Relaxed structures from a DFT study of interstitial Li at the intrinsic stacking fault on (111) in GaN (F-43m)

They can include metastable forms and reference structures, such as a clean host or a free molecule. Learned potentials proposed many of the starting structures, and made any amorphous part.

A guest at one site (Ga96LiN96, charge +1), relaxed in r2SCAN:
193
Lattice="9.543 -5.5097 0 0 11.0193 0 0 0 20.7713" pbc="T T T"
N 6.345 0.01 1.939
N 1.59 2.755 1.947
N 6.378 5.519 1.939
N 1.59 8.246 1.939
N 4.771 -2.755 1.953
N 7.958 -2.752 1.952
N 0.005 0.004 1.952
N 3.175 0.004 1.952
N 4.766 2.758 1.952
N 7.952 2.755 1.953
N 0 5.503 1.952
N 3.181 5.503 1.952
Ga 6.367 -3.667 2.588
Ga 4.764 -0.917 2.588
Ga 7.931 -0.906 2.552
Ga 0.006 1.841 2.593
Ga 3.174 1.841 2.593
Ga 6.357 1.843 2.588
Ga 9.54 1.829 2.588
Ga 1.59 4.584 2.593
Ga 4.792 4.604 2.552
Ga 7.96 4.593 2.588
Ga 3.183 7.339 2.588
Ga 1.59 10.077 2.552
N 6.382 -3.656 4.544
N 4.746 -0.909 4.544
N 7.871 -0.871 4.51
N 9.538 1.81 4.544
N 6.341 1.854 4.544
N 4.852 4.638 4.51
N 7.978 4.601 4.544
N 3.186 7.32 4.544
N 1.59 10.008 4.51
N 0.035 1.857 4.57
N 3.145 1.857 4.57
N 1.59 4.551 4.57
Ga 9.394 -1.75 5.129
Ga 1.59 0.746 5.129
Ga 3.33 3.759 5.129
Ga 7.966 -4.583 5.2
Ga 6.322 -1.827 5.197
Ga 4.757 0.926 5.2
Ga 7.925 0.948 5.197
Ga 9.531 3.635 5.197
Ga 6.401 3.682 5.196
Ga 1.59 6.412 5.2
Ga 4.799 6.458 5.196
Ga 3.193 9.144 5.197
Li 1.59 2.755 5.848
N 7.954 -4.59 7.144
N 3.178 -1.835 7.141
N 6.365 -1.835 7.141
N 4.77 0.919 7.144
N 7.953 0.915 7.141
N 1.59 0.955 7.115
N 0.032 3.655 7.115
N 3.149 3.655 7.115
N 6.359 3.675 7.141
N 1.59 6.426 7.144
N 4.771 6.425 7.141
N 0.003 9.185 7.141
Ga 4.771 -2.755 7.802
Ga 7.957 -2.755 7.793
Ga 0.002 0.004 7.793
Ga 3.179 0.004 7.793
Ga 6.36 0.001 7.8
Ga 4.767 2.755 7.793
Ga 7.952 2.755 7.802
Ga 0.002 5.506 7.793
Ga 3.179 5.506 7.793
Ga 6.364 5.511 7.8
Ga 1.59 8.262 7.8
Ga 1.59 2.755 7.981
N 4.771 -2.755 9.74
N 7.957 -2.752 9.737
N 0.005 0.003 9.737
N 3.176 0.003 9.737
N 6.36 0.001 9.741
N 4.766 2.758 9.737
N 7.952 2.755 9.74
N 0 5.504 9.737
N 3.181 5.504 9.738
N 6.364 5.511 9.741
N 1.59 8.262 9.741
N 1.59 2.755 9.842
Ga 7.954 -4.59 10.394
Ga 6.36 -1.836 10.393
Ga 9.519 -1.822 10.432
Ga 1.59 0.891 10.432
Ga 4.77 0.919 10.394
Ga 7.951 0.919 10.393
Ga 3.205 3.687 10.432
Ga 6.363 3.674 10.393
Ga 1.59 6.426 10.394
Ga 4.773 6.429 10.393
Ga 0 9.181 10.393
Ga 3.181 9.181 10.393
N 7.953 -4.591 12.337
N 3.181 -1.836 12.336
N 6.362 -1.837 12.336
N 4.77 0.919 12.337
N 7.953 0.918 12.336
N 6.361 3.673 12.336
N 1.59 6.427 12.337
N 4.77 6.428 12.336
N -0.001 9.183 12.336
N 9.538 -1.834 12.36
N 1.59 0.913 12.36
N 3.185 3.676 12.36
Ga 4.771 -2.755 12.985
Ga 7.947 -2.757 12.996
Ga 3.186 -0.004 12.996
Ga 6.363 0 12.985
Ga 9.542 0.006 12.996
Ga 1.59 2.755 12.996
Ga 4.777 2.753 12.996
Ga 7.952 2.755 12.985
Ga 3.181 5.516 12.996
Ga 6.361 5.509 12.985
Ga 9.538 5.506 12.996
Ga 1.59 8.266 12.985
N 4.771 -2.755 14.932
N 7.95 -2.756 14.939
N 3.183 -0.001 14.939
N 6.363 0 14.932
N 1.59 2.755 14.939
N 4.773 2.754 14.939
N 7.952 2.755 14.932
N 0 5.512 14.939
N 3.181 5.512 14.939
N 6.361 5.509 14.932
N 9.541 5.509 14.939
N 1.59 8.266 14.932
Ga 1.59 -0.918 15.582
Ga 4.774 -0.919 15.582
Ga 7.952 -0.918 15.582
Ga -0.001 1.836 15.583
Ga 3.181 1.836 15.583
Ga 6.364 1.835 15.582
Ga 1.59 4.592 15.583
Ga 4.771 4.592 15.582
Ga 7.95 4.59 15.582
Ga 0 7.349 15.582
Ga 3.181 7.349 15.582
Ga 6.36 7.345 15.582
N 1.59 -0.918 17.531
N 4.772 -0.919 17.531
N 7.952 -0.918 17.531
N 0 1.837 17.531
N 3.18 1.837 17.531
N 6.363 1.836 17.531
N 1.59 4.591 17.531
N 4.771 4.592 17.531
N 7.951 4.591 17.531
N 0 7.348 17.531
N 3.181 7.348 17.531
N 6.361 7.346 17.531
Ga 7.953 -4.591 18.17
Ga 3.181 -1.835 18.174
Ga 6.362 -1.837 18.174
Ga 1.59 0.919 18.172
Ga 4.771 0.919 18.17
Ga 7.953 0.919 18.174
Ga 0 3.673 18.172
Ga 3.181 3.673 18.172
Ga 6.361 3.672 18.174
Ga 1.59 6.427 18.17
Ga 4.77 6.428 18.174
Ga -0.001 9.184 18.174
N 7.956 -4.589 20.122
N 3.181 -1.836 20.128
N 6.362 -1.837 20.128
N 1.59 0.919 20.125
N 4.768 0.92 20.122
N 7.953 0.918 20.128
N 0 3.673 20.125
N 3.18 3.673 20.125
N 6.361 3.673 20.128
N 1.59 6.424 20.122
N 4.771 6.428 20.128
N 0 9.184 20.128
Ga 4.771 -2.755 20.767
Ga 7.955 -2.755 20.763
Ga 0 0.002 20.763
Ga 3.18 0.002 20.763
Ga 6.357 0.003 20.757
Ga 1.59 2.755 20.763
Ga 4.769 2.754 20.763
Ga 7.952 2.755 20.767
Ga 0.001 5.508 20.763
Ga 3.179 5.508 20.763
Ga 6.367 5.513 20.757
Ga 1.59 8.259 20.757

A guest at one site (Ga96LiN96, charge +1), relaxed in r2SCAN:
193
Lattice="9.543 -5.5097 0 0 11.0193 0 0 0 20.7713" pbc="T T T"
Ga 4.774 -2.756 0.012
Ga 7.951 -2.754 0.01
Ga -0.001 -0.001 0.012
Ga 3.182 -0.001 0.012
Ga 6.364 -0.002 0.012
Ga 1.591 2.755 0.012
Ga 4.773 2.755 0.01
Ga 7.95 2.753 0.012
Ga 0 5.512 0.012
Ga 3.181 5.512 0.012
Ga 6.36 5.508 0.012
Ga 1.591 8.263 0.01
N 4.773 -2.755 1.956
N 7.953 -2.755 1.955
N 0 0 1.956
N 3.181 0 1.956
N 6.363 -0.001 1.956
N 1.591 2.754 1.956
N 4.771 2.754 1.955
N 7.951 2.754 1.956
N 0 5.51 1.956
N 3.181 5.51 1.956
N 6.361 5.508 1.956
N 1.59 8.264 1.955
Ga 6.363 -3.674 2.603
Ga 1.591 -0.919 2.604
Ga 4.772 -0.919 2.603
Ga 7.954 -0.919 2.603
Ga 0 1.836 2.604
Ga 3.181 1.836 2.604
Ga 6.361 1.835 2.603
Ga 1.591 4.591 2.603
Ga 4.77 4.591 2.603
Ga 7.952 4.591 2.603
Ga 0 7.347 2.603
Ga 3.181 7.347 2.603
N 6.363 -3.674 4.551
N 1.59 -0.918 4.553
N 4.771 -0.919 4.551
N 7.954 -0.919 4.551
N 0 1.836 4.553
N 3.18 1.836 4.553
N 6.361 1.835 4.551
N 1.59 4.591 4.551
N 4.77 4.59 4.551
N 7.952 4.591 4.551
N 0 7.347 4.551
N 3.181 7.347 4.551
Ga 7.953 -4.593 5.195
Ga 3.181 -1.836 5.195
Ga 6.363 -1.837 5.191
Ga 1.591 0.918 5.197
Ga 4.771 0.917 5.195
Ga 7.952 0.918 5.192
Ga 0.001 3.673 5.195
Ga 3.18 3.673 5.195
Ga 6.361 3.672 5.191
Ga 1.591 6.428 5.191
Ga 4.771 6.428 5.192
Ga 0 9.183 5.195
N 3.182 -1.836 7.148
N 6.362 -1.837 7.142
N 4.77 0.917 7.148
N 7.952 0.918 7.142
N 0.001 3.672 7.148
N 3.179 3.672 7.148
N 6.362 3.673 7.142
N 1.59 6.428 7.142
N 4.771 6.428 7.142
N 7.953 6.426 7.148
N -0.001 9.184 7.148
N 1.59 0.918 7.151
Ga 4.774 -2.756 7.783
Ga 7.951 -2.754 7.783
Ga 0.001 0 7.791
Ga 3.18 0 7.791
Ga 6.364 -0.002 7.783
Ga 1.59 2.754 7.791
Ga 4.773 2.755 7.783
Ga 7.95 2.753 7.783
Ga 0 5.512 7.783
Ga 3.181 5.512 7.783
Ga 6.36 5.508 7.783
Ga 1.59 8.262 7.783
N 4.775 -2.757 9.735
N 7.949 -2.753 9.735
N 6.365 -0.002 9.735
N 4.775 2.756 9.735
N 7.949 2.753 9.735
N 0 5.513 9.735
N 3.181 5.513 9.735
N 6.359 5.507 9.735
N 1.59 8.26 9.735
N 0.001 0 9.752
N 3.18 0 9.752
N 1.59 2.754 9.752
Ga 6.36 -1.836 10.377
Ga 9.534 -1.83 10.364
Ga 1.59 0.918 10.386
Ga 4.782 0.922 10.364
Ga 7.952 0.918 10.375
Ga 3.19 3.679 10.364
Ga 6.364 3.674 10.377
Ga 9.542 3.662 10.364
Ga 1.59 6.425 10.377
Ga 4.771 6.428 10.375
Ga 7.942 6.432 10.364
Ga 3.182 9.171 10.364
N 6.361 -1.836 12.332
N 9.526 -1.821 12.32
N 4.794 0.925 12.32
N 7.952 0.918 12.33
N 9.538 3.65 12.32
N 3.198 3.688 12.32
N 6.363 3.674 12.332
N 1.59 6.426 12.332
N 4.772 6.428 12.33
N 7.93 6.435 12.32
N 3.186 9.16 12.32
N 1.591 0.918 12.369
Ga 3.254 -0.043 12.911
Ga 1.591 2.839 12.911
Ga 9.47 5.467 12.911
Ga 7.947 -2.752 12.974
Ga 6.375 -0.003 12.976
Ga 9.539 0.012 12.976
Ga 7.944 2.744 12.976
Ga 4.777 2.758 12.974
Ga 3.185 5.522 12.976
Ga 6.349 5.507 12.976
Ga 1.591 8.257 12.974
Ga 4.78 8.254 12.976
Li 1.591 0.918 14.28
N 7.928 -2.741 14.927
N 0.029 0.017 14.916
N 3.152 0.017 14.916
N 6.351 0.008 14.927
N 9.541 -0.014 14.927
N 1.591 2.721 14.916
N 4.796 2.769 14.927
N 7.966 2.76 14.927
N 3.183 5.495 14.927
N 6.373 5.518 14.927
N 1.591 8.236 14.927
N 4.758 8.27 14.927
Ga 9.467 -3.63 15.642
Ga 4.764 -0.914 15.579
Ga 7.939 -0.906 15.585
Ga 6.38 1.842 15.585
Ga 9.539 1.818 15.585
Ga 3.257 1.88 15.642
Ga 1.591 4.582 15.579
Ga 4.785 4.604 15.585
Ga 7.96 4.596 15.579
Ga 3.185 7.328 15.585
Ga 6.344 7.351 15.585
Ga 1.591 10.013 15.642
N 6.359 -3.672 17.529
N 4.766 -0.915 17.524
N 7.95 -0.917 17.529
N 6.365 1.838 17.529
N 1.591 4.584 17.524
N 4.774 4.593 17.529
N 7.958 4.594 17.524
N 0 7.343 17.529
N 3.181 7.343 17.529
N 9.536 -3.669 17.554
N 3.188 1.84 17.554
N 1.591 10.093 17.554
Ga 6.36 -1.836 18.182
Ga 9.54 -1.825 18.196
Ga 1.591 0.918 18.191
Ga 4.784 0.915 18.196
Ga 7.953 0.918 18.188
Ga 3.184 3.685 18.196
Ga 6.364 3.674 18.182
Ga 9.534 3.664 18.196
Ga 1.591 6.425 18.182
Ga 4.772 6.428 18.188
Ga 7.94 6.424 18.196
Ga 3.19 9.174 18.196
N 3.183 -1.838 20.134
N 6.361 -1.837 20.126
N 1.591 0.918 20.13
N 4.774 0.917 20.134
N 7.953 0.918 20.13
N 0 3.675 20.134
N 3.181 3.675 20.134
N 6.363 3.673 20.126
N 9.541 3.672 20.134
N 1.591 6.427 20.126
N 4.772 6.428 20.13
N 7.95 6.426 20.134

A guest at one site (Ga96LiN96, charge +1), relaxed in r2SCAN:
193
Lattice="9.543 -5.5097 0 0 11.0193 0 0 0 20.7713" pbc="T T T"
Ga 4.771 -2.755 0.005
Ga 7.952 -2.755 0.005
Ga 0 0 0.002
Ga 3.18 0 0.005
Ga 6.361 0 0.002
Ga 1.59 2.755 0.005
Ga 4.771 2.755 0.005
Ga 7.952 2.754 0.005
Ga 0 5.51 0.005
Ga 3.18 5.509 0.002
Ga 6.361 5.51 0.005
Ga 1.589 8.265 0.005
N 4.771 -2.755 1.958
N 7.952 -2.755 1.958
N 0.001 0.001 1.954
N 3.18 0 1.957
N 6.359 0.001 1.954
N 1.59 2.755 1.957
N 4.77 2.755 1.957
N 7.952 2.755 1.958
N -0.001 5.51 1.958
N 3.18 5.507 1.954
N 6.361 5.51 1.958
N 1.59 8.265 1.958
Ga 6.361 -3.673 2.598
Ga 1.59 -0.918 2.595
Ga 4.771 -0.918 2.595
Ga 7.948 -0.916 2.591
Ga 0 1.836 2.595
Ga 3.18 1.837 2.595
Ga 6.361 1.836 2.595
Ga 1.59 4.591 2.595
Ga 4.77 4.591 2.595
Ga 7.955 4.593 2.591
Ga -0.001 7.346 2.598
Ga 3.18 7.342 2.591
N 7.942 -0.912 4.545
N 7.962 4.597 4.545
N 3.18 7.334 4.545
N 6.361 -3.673 4.554
N 1.593 -0.917 4.553
N 4.768 -0.917 4.553
N 0.001 1.838 4.553
N 3.18 1.837 4.553
N 6.359 1.838 4.553
N 1.589 4.589 4.553
N 4.771 4.589 4.553
N -0.001 7.346 4.554
Ga 7.954 -4.588 5.191
Ga 6.358 -1.836 5.191
Ga 9.528 -1.828 5.167
Ga 1.591 0.919 5.187
Ga 4.77 0.919 5.187
Ga 7.95 0.921 5.191
Ga 3.18 3.672 5.187
Ga 6.376 3.681 5.167
Ga 1.588 6.425 5.191
Ga 4.772 6.425 5.191
Ga 0.003 9.183 5.191
Ga 3.18 9.166 5.167
N 7.961 -4.584 7.147
N 6.351 -1.832 7.147
N 9.498 -1.811 7.125
N 7.943 0.926 7.147
N 6.406 3.699 7.125
N 1.588 6.417 7.147
N 4.773 6.417 7.147
N 3.18 9.132 7.125
N 0.01 9.187 7.147
N 1.604 0.926 7.161
N 4.757 0.926 7.161
N 3.18 3.657 7.161
Ga 3.18 -0.095 7.725
Ga 1.508 2.802 7.725
Ga 4.853 2.802 7.725
Ga 7.932 -2.753 7.795
Ga 0.001 0.001 7.798
Ga 6.36 0.001 7.798
Ga 9.531 0.016 7.795
Ga 7.972 2.757 7.795
Ga 3.18 5.508 7.798
Ga 6.373 5.526 7.795
Ga 1.581 8.247 7.795
Ga 4.779 8.247 7.795
Li 3.18 1.837 9.015
N 7.962 -2.762 9.743
N 4.772 -2.742 9.743
N 3.18 0.034 9.726
N 6.383 -0.012 9.747
N 1.619 2.738 9.726
N 4.741 2.738 9.726
N 7.941 2.747 9.743
N 0.011 5.504 9.743
N 3.18 5.534 9.747
N 6.35 5.504 9.743
N 9.521 5.497 9.747
N 1.589 8.277 9.743
Ga 3.18 -1.826 10.393
Ga 6.374 -1.847 10.401
Ga 7.967 0.912 10.401
Ga 0.008 3.668 10.393
Ga 6.353 3.668 10.393
Ga 9.53 3.663 10.401
Ga 1.587 6.444 10.401
Ga 4.773 6.444 10.401
Ga 7.937 6.422 10.401
Ga 1.522 0.879 10.453
Ga 4.838 0.879 10.454
Ga 3.18 3.751 10.454
N 3.18 -1.829 12.335
N 6.365 -1.838 12.343
N 7.955 0.915 12.343
N 0.006 3.669 12.335
N 6.355 3.669 12.335
N 9.538 3.672 12.343
N 1.591 6.432 12.343
N 4.77 6.432 12.343
N 7.949 6.425 12.343
N 1.583 0.914 12.367
N 4.778 0.914 12.367
N 3.18 3.681 12.367
Ga 4.772 -2.751 12.994
Ga 7.955 -2.758 12.994
Ga 3.18 -0.005 13.009
Ga 6.376 -0.008 13.011
Ga 1.586 2.757 13.009
Ga 4.775 2.757 13.009
Ga 7.949 2.752 12.994
Ga 0.004 5.508 12.994
Ga 3.18 5.526 13.011
Ga 6.357 5.508 12.994
Ga 9.528 5.501 13.011
Ga 1.589 8.269 12.994
N 4.77 -2.753 14.937
N 7.954 -2.755 14.937
N 3.18 0 14.945
N 6.364 -0.002 14.947
N 1.59 2.755 14.945
N 4.771 2.755 14.945
N 7.95 2.754 14.937
N 0.001 5.508 14.937
N 3.18 5.513 14.947
N 6.36 5.508 14.937
N 9.539 5.508 14.947
N 1.59 8.267 14.937
Ga 6.361 -3.673 15.588
Ga 9.541 -3.674 15.595
Ga 4.772 -0.919 15.595
Ga 7.956 -0.921 15.594
Ga 3.18 1.837 15.596
Ga 6.363 1.836 15.595
Ga 1.59 4.593 15.595
Ga 4.771 4.593 15.595
Ga 7.948 4.589 15.594
Ga -0.001 7.346 15.588
Ga 3.18 7.351 15.594
Ga 1.588 10.1 15.595
N 6.361 -3.673 17.533
N 9.542 -3.673 17.538
N 1.59 -0.918 17.538
N 4.771 -0.918 17.538
N 7.953 -0.919 17.538
N 3.18 1.837 17.539
N 6.362 1.836 17.538
N 1.59 4.592 17.538
N 4.771 4.592 17.538
N 7.95 4.591 17.538
N -0.001 7.346 17.533
N 3.18 7.348 17.538
Ga 3.18 -1.836 18.187
Ga 6.362 -1.837 18.184
Ga 1.59 0.918 18.185
Ga 4.771 0.918 18.185
Ga 7.953 0.918 18.184
Ga 0 3.673 18.187
Ga 3.18 3.673 18.185
Ga 6.361 3.673 18.187
Ga 9.541 3.672 18.184
Ga 1.59 6.429 18.184
Ga 4.771 6.429 18.184
Ga 7.951 6.428 18.184
N 7.951 -4.591 20.132
N 3.18 -1.836 20.134
N 6.362 -1.837 20.132
N 1.59 0.919 20.133
N 4.77 0.919 20.133
N 7.952 0.918 20.132
N 0 3.673 20.134
N 3.18 3.673 20.133
N 6.361 3.673 20.134
N 9.542 3.673 20.132
N 1.59 6.429 20.132
N 4.771 6.429 20.132

A guest at one site (Ga96LiN96, charge +1), relaxed in r2SCAN:
193
Lattice="9.543 -5.5097 0 0 11.0193 0 0 0 20.7713" pbc="T T T"
Ga 9.542 -5.51 0.011
Ga 4.771 -2.754 0.01
Ga 7.953 -2.755 0.01
Ga 3.18 0 0.012
Ga 6.362 0 0.011
Ga 1.59 2.755 0.012
Ga 4.771 2.755 0.012
Ga 7.951 2.754 0.01
Ga 0 5.509 0.01
Ga 3.18 5.51 0.011
Ga 6.36 5.509 0.01
Ga 1.59 8.266 0.01
N 9.542 -5.51 1.96
N 4.77 -2.753 1.958
N 7.953 -2.755 1.958
N 3.18 0.001 1.96
N 6.362 0 1.96
N 1.59 2.755 1.96
N 4.77 2.755 1.961
N 7.95 2.754 1.958
N 0 5.509 1.958
N 3.18 5.51 1.96
N 6.36 5.509 1.958
N 1.59 8.266 1.958
Ga 6.361 -3.673 2.597
Ga 1.59 -0.918 2.603
Ga 4.771 -0.918 2.603
Ga 7.953 -0.919 2.601
Ga 0 1.836 2.603
Ga 3.18 1.837 2.605
Ga 6.361 1.836 2.603
Ga 1.59 4.591 2.603
Ga 4.77 4.591 2.603
Ga 7.95 4.591 2.601
Ga -0.001 7.346 2.597
Ga 3.18 7.348 2.601
N 6.361 -3.673 4.547
N -0.001 7.346 4.547
N 1.589 -0.918 4.556
N 4.771 -0.918 4.556
N 7.954 -0.919 4.553
N 0 1.836 4.556
N 3.18 1.837 4.561
N 6.361 1.836 4.556
N 1.59 4.591 4.556
N 4.77 4.591 4.556
N 7.95 4.59 4.553
N 3.18 7.348 4.553
Ga 3.18 -1.836 5.195
Ga 6.363 -1.839 5.188
Ga 1.589 0.918 5.197
Ga 4.772 0.918 5.197
Ga 7.955 0.918 5.188
Ga 0 3.673 5.195
Ga 3.18 3.674 5.197
Ga 6.36 3.673 5.195
Ga 9.541 3.67 5.188
Ga 1.588 6.431 5.188
Ga 4.772 6.431 5.188
Ga 7.948 6.428 5.188
N 6.365 -1.843 7.142
N 7.959 0.918 7.142
N 9.538 3.667 7.142
N 1.586 6.435 7.142
N 4.774 6.435 7.142
N 7.944 6.428 7.142
N 3.18 -1.833 7.153
N 1.586 0.916 7.159
N 4.775 0.916 7.159
N 0.002 3.672 7.153
N 3.18 3.678 7.159
N 6.359 3.672 7.153
Ga 4.773 -2.751 7.789
Ga 7.954 -2.759 7.789
Ga 3.18 0 7.79
Ga 6.378 -0.01 7.765
Ga 1.589 2.755 7.79
Ga 4.771 2.755 7.79
Ga 7.949 2.751 7.789
Ga 0.004 5.51 7.789
Ga 3.18 5.529 7.765
Ga 6.357 5.51 7.789
Ga 9.525 5.5 7.765
Ga 1.588 8.268 7.789
N 7.961 -2.763 9.743
N 4.773 -2.743 9.743
N 6.407 -0.026 9.721
N 7.943 2.746 9.743
N 0.011 5.506 9.743
N 6.349 5.506 9.743
N 9.497 5.483 9.721
N 3.18 5.562 9.721
N 1.587 8.277 9.743
N 3.18 0.016 9.76
N 1.603 2.747 9.76
N 4.757 2.747 9.76
Ga 1.507 0.87 10.318
Ga 4.854 0.87 10.318
Ga 3.18 3.769 10.318
Ga 6.373 -1.853 10.39
Ga 3.18 -1.836 10.392
Ga 7.972 0.916 10.39
Ga 0 3.673 10.392
Ga 6.36 3.673 10.392
Ga 9.53 3.657 10.39
Ga 1.581 6.447 10.39
Ga 4.779 6.446 10.39
Ga 7.931 6.426 10.39
Li 3.18 1.836 11.606
N 7.962 -4.585 12.337
N 6.35 -1.831 12.337
N 9.519 -1.824 12.342
N 1.618 0.935 12.32
N 4.742 0.935 12.32
N 7.941 0.925 12.337
N 3.18 3.64 12.32
N 6.384 3.686 12.342
N 1.589 6.416 12.337
N 4.771 6.416 12.337
N 0.01 9.188 12.337
N 3.18 9.157 12.342
Ga 7.936 -2.75 12.994
Ga 3.18 -0.078 13.044
Ga 0.008 0.005 12.987
Ga 6.352 0.005 12.987
Ga 9.53 0.011 12.994
Ga 1.522 2.794 13.044
Ga 4.838 2.794 13.044
Ga 7.967 2.759 12.994
Ga 3.18 5.5 12.987
Ga 6.373 5.521 12.994
Ga 1.586 8.249 12.994
Ga 4.775 8.249 12.994
N 7.949 -2.754 14.938
N 0.005 0.003 14.931
N 6.355 0.003 14.931
N 9.54 0.002 14.938
N 7.954 2.756 14.938
N 3.18 5.503 14.931
N 6.363 5.511 14.938
N 1.589 8.262 14.938
N 4.771 8.262 14.938
N 3.18 -0.006 14.958
N 1.584 2.758 14.958
N 4.776 2.758 14.958
Ga 6.361 -3.673 15.596
Ga 9.531 -3.676 15.603
Ga 4.779 -0.926 15.603
Ga 7.949 -0.917 15.59
Ga 3.18 1.837 15.599
Ga 6.372 1.834 15.603
Ga 1.587 4.602 15.603
Ga 4.773 4.602 15.603
Ga 7.954 4.593 15.59
Ga -0.001 7.346 15.596
Ga 3.18 7.343 15.59
Ga 1.582 10.093 15.603
N 6.361 -3.673 17.538
N 9.54 -3.674 17.541
N 4.772 -0.919 17.541
N 7.951 -0.918 17.533
N 3.18 1.837 17.538
N 6.363 1.835 17.541
N 1.59 4.593 17.541
N 4.77 4.593 17.541
N 7.952 4.592 17.533
N -0.001 7.346 17.538
N 3.18 7.345 17.533
N 1.588 10.1 17.541
Ga 6.363 -1.837 18.191
Ga 9.541 -1.836 18.189
Ga 1.589 0.918 18.191
Ga 4.771 0.918 18.191
Ga 7.953 0.917 18.191
Ga 3.18 3.674 18.191
Ga 6.362 3.674 18.189
Ga 9.54 3.672 18.191
Ga 1.59 6.43 18.191
Ga 4.77 6.43 18.191
Ga 7.95 6.426 18.191
Ga 3.18 9.181 18.189
N 3.18 -1.836 20.133
N 6.362 -1.837 20.135
N 1.59 0.918 20.135
N 4.771 0.918 20.135
N 7.952 0.917 20.135
N 0 3.673 20.133
N 3.18 3.673 20.135
N 6.361 3.673 20.133
N 9.541 3.673 20.135
N 1.59 6.429 20.135
N 4.77 6.429 20.135
N 7.951 6.427 20.135
